Relaxed surfaces of Ti3PdO (Cmcm)

Miller indices refer to the conventional cell with roughly a = 3.0 Å, b = 11.1 Å, c = 8.3 Å. A slab's termination, or an adsorbate's site, needn't be the most stable one. Unless it was free, the lattice is the bulk crystal's, which may come from another functional.

A (130) slab (10 O, 10 Pd and 30 Ti atoms), relaxed in r2SCAN:
50
Lattice="7.045 0 0 0 8.3227 0 0 0 25.1704" pbc="T T F"
Pd 1.947 6.242 7.509
O 5.037 0.032 7.805
O 5.037 4.129 7.805
Ti 7.021 4.54 7.848
Ti 4.596 6.242 7.772
Ti 7.021 7.944 7.848
Ti 3.048 0.465 8.266
Ti 3.048 3.697 8.266
Ti 5.317 2.081 8.356
Pd 0.98 2.081 8.489
Pd 6.998 6.242 9.665
Ti 2.667 6.242 9.932
Ti 5.007 4.537 9.976
Ti 5.007 7.947 9.976
O 2.991 0.012 10.279
O 2.991 4.149 10.279
Ti 0.97 0.397 10.537
Ti 0.97 3.764 10.537
Ti 3.365 2.081 10.586
Pd 6.05 2.081 10.846
Pd 5.048 6.242 11.971
Ti 3.024 4.581 12.306
Ti 0.649 6.242 12.286
Ti 3.024 7.903 12.306
O 0.993 0 12.585
O 0.993 4.161 12.585
Ti 6.006 0.42 12.864
Ti 1.337 2.081 12.885
Ti 6.006 3.741 12.864
Pd 3.982 2.081 13.2
Pd 2.981 6.242 14.325
Ti 1.015 4.559 14.633
Ti 5.666 6.242 14.584
Ti 1.015 7.925 14.633
O 6.04 4.174 14.891
O 6.04 8.311 14.891
Ti 4.023 0.375 15.194
Ti 6.364 2.081 15.238
Ti 4.023 3.786 15.194
Pd 2.032 2.081 15.506
Pd 1.006 6.242 16.681
Ti 3.713 6.242 16.815
Ti 5.983 4.626 16.905
Ti 5.983 7.858 16.905
Ti 2.009 0.379 17.323
Ti 2.009 3.783 17.323
Ti 4.435 2.081 17.399
O 3.993 4.194 17.365
O 3.993 8.291 17.365
Pd 0.038 2.081 17.661

A (041) slab (20 O, 20 Pd and 60 Ti atoms), relaxed in r2SCAN:
100
Lattice="6.1564 0 0 1.5391 17.4752 0 0 0 27.3708" pbc="T T F"
O 1.543 16.971 7.544
Pd 1.538 6.749 7.784
Pd 4.617 6.759 7.782
Ti 1.555 4.213 7.885
Ti 4.598 4.226 7.877
Ti 1.502 0.443 8.342
Ti 4.645 0.43 8.334
Ti 1.512 15.269 8.471
O 1.537 13.287 8.72
O 4.611 13.28 8.748
Pd 3.085 2.492 8.9
Ti 3.075 8.685 8.883
Ti 6.158 8.685 8.882
Ti 1.539 11.289 8.929
Ti 4.614 11.306 8.936
Ti 4.637 15.316 8.893
Pd 6.146 2.598 9.002
Ti 3.079 5.736 9.729
Ti 6.154 5.732 9.722
O 1.537 9.519 10.009
O 4.617 9.517 10.005
Ti 3.082 13.356 10.131
Ti 6.15 13.352 10.128
Pd 2.927 16.239 10.527
Pd 6.312 16.243 10.545
Ti 3.08 0.75 11.052
Ti 6.156 0.907 11.077
Ti 1.562 3.542 11.05
Ti 4.593 3.543 11.057
Ti 1.539 7.749 11.107
Ti 4.616 7.751 11.114
O 1.533 5.684 11.161
O 4.622 5.685 11.162
Ti 3.078 10.315 11.153
Ti 6.154 10.318 11.154
Pd 1.54 12.263 11.951
Pd 4.614 12.258 11.963
O 1.562 1.64 12.196
O 4.595 1.641 12.198
Ti 4.618 15.046 12.223
Ti 1.541 14.973 12.33
Ti 3.077 5.567 12.536
Ti 6.156 5.568 12.533
Pd 3.072 8.419 13.16
Pd 6.162 8.419 13.158
Ti 3.077 2.428 13.328
Ti 6.157 2.423 13.335
Ti 3.077 17.255 13.337
Ti 6.159 17.255 13.339
O 3.124 15.133 13.685
O 6.11 15.131 13.686
Ti 1.538 10.365 14.035
Ti 4.618 10.36 14.043
Ti 3.076 13.009 14.032
Ti 6.158 13.009 14.033
Pd 1.533 4.369 14.213
Pd 4.623 4.369 14.211
Ti 1.539 7.22 14.838
Ti 4.618 7.221 14.835
Ti 1.538 15.291 15.041
Ti 4.617 15.217 15.148
O 3.101 11.147 15.173
O 6.134 11.148 15.175
Pd 3.082 0.53 15.408
Pd 6.155 0.525 15.42
Ti 1.541 2.47 16.217
Ti 4.618 2.473 16.217
O 3.074 7.103 16.209
O 6.162 7.104 16.21
Ti 3.079 5.037 16.257
Ti 6.157 5.039 16.264
Ti 3.103 9.245 16.314
Ti 6.134 9.246 16.32
Ti 1.539 11.882 16.294
Ti 4.616 12.038 16.318
Pd 2.922 14.02 16.825
Pd 6.308 14.024 16.844
Ti 3.085 16.911 17.243
Ti 6.152 16.907 17.239
O 3.078 3.272 17.366
O 6.159 3.269 17.362
Ti 1.542 7.056 17.649
Ti 4.617 7.052 17.642
Ti 3.081 1.482 18.435
Ti 6.156 1.499 18.441
Pd 1.549 10.19 18.369
Ti 1.538 4.104 18.489
Ti 4.62 4.103 18.488
Pd 4.61 10.296 18.471
Ti 4.597 14.947 18.477
O 4.623 16.983 18.623
O 1.541 16.976 18.65
Ti 1.566 14.994 18.9
Ti 6.194 12.345 19.029
Ti 3.051 12.358 19.037
Ti 3.097 8.562 19.494
Ti 6.141 8.575 19.486
Pd 3.079 6.029 19.589
Pd 6.157 6.039 19.587
O 1.535 13.292 19.826

A (131) slab (10 O, 10 Pd and 30 Ti atoms), relaxed in r2SCAN with the first 20 atoms held:
50
Lattice="7.045 0 0 2.0174 8.6413 0 0 0 25.4197" pbc="T T F"
Ti 8.396 8.06 10.831
Ti 0.997 1.977 10.929
O 6.02 1.506 11.092
Pd 2.997 3.667 11.088
Pd 4.016 7.986 11.096
Ti 3.998 1.035 11.254
Ti 5.662 3.593 11.352
Ti 8.043 5.195 11.828
O 6.02 5.514 12.211
Ti 3.998 5.832 12.594
Ti 6.378 7.434 13.07
Ti 6.025 1.351 13.168
O 4.003 0.88 13.331
Pd 0.98 3.042 13.327
Pd 1.998 7.36 13.335
Ti 1.981 0.41 13.493
Ti 3.645 2.968 13.591
Ti 6.025 4.57 14.068
O 4.003 4.888 14.45
Ti 1.981 5.207 14.833
Ti 4.891 6.368 7.71
O 3.063 7.015 7.792
Ti 8.125 7.13 8.225
O 1.006 2.185 8.724
Ti 1.314 0.108 8.764
Ti 3.019 2.55 8.836
Pd 6.023 8.612 8.814
Pd 4.983 4.166 8.891
Ti 6.044 1.611 9.038
Ti 7.589 4.189 9.166
Ti 3.019 5.841 9.599
O 8.027 6.134 9.989
Ti 5.996 6.442 10.326
Ti 4.351 6.804 15.313
O 2.015 0.269 15.539
Ti 4.079 0.766 15.473
Pd 6.124 2.48 15.47
Pd 7.018 6.691 15.567
Ti 1.988 8.41 15.706
Ti 1.666 2.368 15.948
Ti 3.984 3.875 16.313
O 1.99 4.272 16.767
Ti 7.041 4.604 16.979
Ti 2.379 6.183 17.427
Ti 1.868 0.015 17.545
Ti 6.352 1.464 17.708
Pd 5.028 6.076 17.692
Ti 7 7.766 17.804
Pd 3.804 1.612 17.973
O 1.968 8.137 17.961

A (021) slab (12 O, 12 Pd and 36 Ti atoms), relaxed in r2SCAN with the first 22 atoms held:
60
Lattice="3.0782 0 0 0 19.7566 0 0 0 28.1492" pbc="T T F"
Ti 1.539 1.368 11.833
Ti 0 11.247 11.833
O 0 9.238 12.554
O 1.539 19.117 12.554
Ti 0 7.23 13.276
Ti 1.539 17.108 13.276
Pd 0 2.55 13.681
Pd 1.539 12.428 13.681
Ti 1.539 4.664 13.886
Ti 1.539 9.616 13.906
Ti 0 14.542 13.886
Ti 0 19.494 13.906
O 0 5.732 14.796
O 1.539 15.611 14.796
Ti 1.539 1.849 15.686
Ti 1.539 6.8 15.706
Ti 0 11.727 15.686
Ti 0 16.679 15.706
Pd 0 8.915 15.911
Pd 1.539 18.793 15.911
Ti 0 4.235 16.316
Ti 1.539 14.113 16.316
Ti 0 17.935 7.908
O 1.539 6.088 8.144
O 0 16.011 8.205
Ti 1.539 4.32 8.908
Ti 0 14.179 8.876
Ti 0 6.745 9.121
Pd 0 9.394 9.146
Pd 1.539 19.573 9.154
Ti 0 1.93 9.424
Ti 1.539 11.603 9.455
Ti 1.539 16.515 9.591
O 0 12.691 10.323
O 1.539 2.93 10.432
Ti 0 18.692 11.119
Ti 1.539 8.917 11.166
Ti 1.539 13.728 11.232
Ti 0 4.046 11.305
Pd 1.539 6.183 11.304
Pd 0 15.827 11.547
O 0 2.185 17.011
O 1.539 12.133 17.05
Ti 0 0.188 17.666
Ti 1.539 10.139 17.677
Pd 1.539 5.519 18.198
Pd 0 15.303 18.247
Ti 1.539 2.495 18.412
Ti 0 12.513 18.383
Ti 1.539 17.428 18.371
Ti 0 7.719 18.473
O 0 18.546 19.206
O 1.539 8.797 19.378
Ti 0 4.418 19.812
Ti 0 10.099 19.918
Ti 1.539 19.676 20.041
Ti 1.539 14.874 20.271
Pd 1.539 12.263 20.485
Pd 0 2.021 20.585
Ti 0 17.192 20.794

A (043) slab (12 O, 12 Pd and 36 Ti atoms), relaxed in r2SCAN with the first 22 atoms held:
60
Lattice="3.0782 0 0 1.5391 23.0627 0 0 0 25.946" pbc="T T F"
O 1.539 0.679 10.915
Ti 1.539 6.141 11.19
Pd 3.078 4.027 11.4
Ti 3.078 13.419 11.583
Ti 1.539 15.882 11.737
O 3.078 7.366 11.875
Ti 3.078 21.912 12.013
Ti 3.078 1.312 12.167
Pd 3.078 10.705 12.351
Ti 1.539 8.591 12.56
O 1.539 14.052 12.835
Ti 1.539 19.514 13.111
Pd 3.078 17.4 13.32
Ti 1.539 3.729 13.503
Ti 3.078 6.192 13.658
O 3.078 20.739 13.795
Ti 1.539 12.222 13.933
Ti 3.078 14.685 14.088
Pd 1.539 1.015 14.271
Ti 1.539 21.963 14.48
O 3.078 4.362 14.756
Ti 3.078 9.824 15.031
Pd 3.078 23.053 7.551
Ti 3.078 2.215 7.697
Ti 1.539 9.708 7.904
O 1.539 3.6 7.987
Ti 3.078 12.122 8.078
Ti 1.539 18.191 8.205
Ti 3.078 20.537 8.304
Pd 1.539 7.026 8.56
Ti 3.078 4.823 8.713
O 3.078 10.337 9.063
Ti 3.078 15.869 9.304
Pd 1.539 13.751 9.394
Ti 3.078 0.059 9.664
Ti 1.539 2.527 9.893
O 1.539 17.093 9.995
Ti 3.078 8.537 10.111
Ti 1.539 11.003 10.291
Pd 1.539 20.412 10.369
Ti 3.078 18.305 10.664
Pd 1.539 7.686 15.341
Ti 1.539 17.119 15.383
Ti 3.078 19.579 15.562
O 1.539 11.062 15.67
Ti 3.078 2.511 15.781
Ti 1.539 4.989 16.012
Pd 1.539 14.383 16.274
Ti 3.078 12.275 16.394
O 3.078 17.778 16.611
Ti 1.539 0.189 16.945
Pd 1.539 21.065 17.133
Ti 1.539 9.995 17.421
Ti 3.078 7.569 17.576
Ti 3.078 15.996 17.6
O 3.078 1.403 17.679
Ti 1.539 18.4 17.775
Ti 1.539 2.779 17.973
Pd 3.078 4.993 18.099
O 1.539 8.375 18.442
